Relaxed point defects in In2Se3 (P61)

Each is one defect in a periodic cell, named by the atoms that it adds and removes. Nearby atoms may have rearranged, and its site needn't be the most stable one. Unless it was free, the lattice is the bulk crystal's, which may come from another functional.

In in place of one Se atom (In37Se53, charge -2, atomic moments summing to 0.6 μB), relaxed in r2SCAN+rVV10:
90
Lattice="10.7861 6.2273 0 0 12.4547 0 0 0 19.3515" pbc="T T T"
Se 9.393 8.279 0.065
Se 5.65 14.496 0.163
Se 2.055 8.294 0.268
In 2.766 4.239 2.06
In 6.059 10.342 2.542
Se 1.571 1.827 2.604
In 9.614 16.525 2.583
Se 5.065 7.977 2.735
Se 8.721 14.111 2.753
In 9.807 8.176 2.936
In 2.465 8.183 3.066
Se 8.577 10.542 3.102
Se 1.336 10.585 3.187
In 6.199 14.403 3.243
Se 5.217 4.338 3.271
Se 8.239 6.113 3.346
Se 4.656 12.302 3.446
Se 1.255 5.948 3.528
In 8.503 10.38 5.727
In 4.904 4.134 5.83
In 1.251 10.402 5.819
Se 10.096 8.356 5.859
Se 2.867 8.408 5.956
Se 6.474 14.526 6.03
In 8.524 6.32 6.21
In 1.441 6.229 6.271
In 4.921 12.461 6.325
Se 9.558 12.682 6.324
Se 5.872 6.509 6.359
Se 2.277 12.73 6.385
Se 9.596 16.418 6.601
Se 6.122 10.168 6.685
Se 2.537 3.899 6.783
In 9.617 12.567 8.948
In 6.008 6.409 8.981
In 2.339 12.616 9.044
Se 1.373 6.675 9.134
Se 8.561 6.723 9.064
Se 4.904 12.921 9.143
In 9.577 16.816 9.45
In 6.061 10.632 9.544
In 2.43 4.337 9.605
Se 4.551 8.456 9.637
Se 8.112 14.6 9.572
Se 1.379 10.328 9.75
Se 0.949 2.183 9.831
Se 5.052 4.215 9.931
Se 8.637 10.385 9.875
In 8.351 14.593 12.2
In 4.747 8.448 12.271
Se 9.247 17.014 12.268
Se 2.109 4.591 12.407
Se 5.731 10.826 12.371
In 1.162 2.175 12.633
In 1.035 10.494 12.613
In 4.675 4.345 12.729
Se 9.334 8.115 12.737
Se 2.232 8.142 12.763
In 8.298 10.544 12.765
Se 5.832 14.426 12.843
Se 2.649 12.511 12.888
Se 9.754 12.667 13.124
Se 6.109 6.473 13.211
In 9.402 8.203 15.389
In 2.194 8.29 15.41
Se 0.639 10.356 15.417
In 5.969 14.528 15.47
Se 7.93 10.318 15.577
Se 1.154 2.275 15.651
Se 4.309 4.072 15.682
In 2.269 12.366 15.782
Se 1.281 5.986 16.027
In 5.727 6.267 16.037
Se 4.928 12.207 15.959
Se 8.364 5.932 16.077
In 9.464 12.362 16.153
Se 8.356 14.725 16.331
Se 4.572 8.575 16.372
Se 2.16 11.777 18.531
In 3.313 3.658 18.611
In 4.691 12.27 18.597
In 8.304 6.081 18.739
Se 5.706 5.822 18.84
In 1.368 5.805 18.85
Se 9.483 11.995 18.874
In 1.303 1.748 19.232
In 8.277 14.24 19.239
In 4.609 8.168 19.288
Se 6.223 10.268 19.256
Se 9.758 16.465 19.305
